Relaxed surfaces of GaCrSe2 (R-3m)

Miller indices refer to the conventional cell with roughly a = 3.6 Å, c = 21.3 Å. A slab's termination, or an adsorbate's site, needn't be the most stable one. Unless it was free, the lattice is the bulk crystal's, which may come from another functional.

A (0001) slab (4 Cr, 4 Ga and 8 Se atoms, net moment 12.3 μB), relaxed in r2SCAN:
16
Lattice="3.7871 0 0 0 6.5594 0 0 0 27.5676" pbc="T T F"
Ga 0 0.085 7.404
Se 0 2.179 9.124
Se 1.894 5.499 9.087
Cr 1.894 1.107 10.465
Cr 0 4.365 10.484
Se 1.894 3.285 11.867
Se 0 6.559 11.885
Ga 0 2.175 13.797
Ga 1.894 5.477 13.77
Se 1.894 1.094 15.682
Se 0 4.368 15.701
Cr 1.894 3.287 17.083
Cr 0 6.545 17.103
Se 1.894 5.474 18.444
Se 0 2.154 18.481
Ga 1.894 1.008 20.164

A (0001) slab (2 Cr, 2 Ga and 4 Se atoms, net moment 6.4 μB), relaxed in r2SCAN with the first 3 atoms held:
8
Lattice="3.7871 0 0 -1.8935 3.2797 0 0 0 25.6346" pbc="T T F"
Ga 0 0 11.851
Se 0 2.186 13.784
Cr 1.894 1.093 15.173
Se 0 0 7.391
Cr 0 2.186 8.646
Se 1.894 1.093 10.196
Se 0 0 16.701
Ga 0 2.186 18.425
